Relaxed crystal structures

MoSeI (F-43m), relaxed in r2SCAN+D4:
{"group": "F-43m", "cell": {"a": 10.551}, "sites": [["Mo", "16e", 0.0949, 0.0949, 0.0949], ["Se", "16e", 0.867, 0.867, 0.867], ["I", "16e", 0.3728, 0.3728, 0.3728]]}
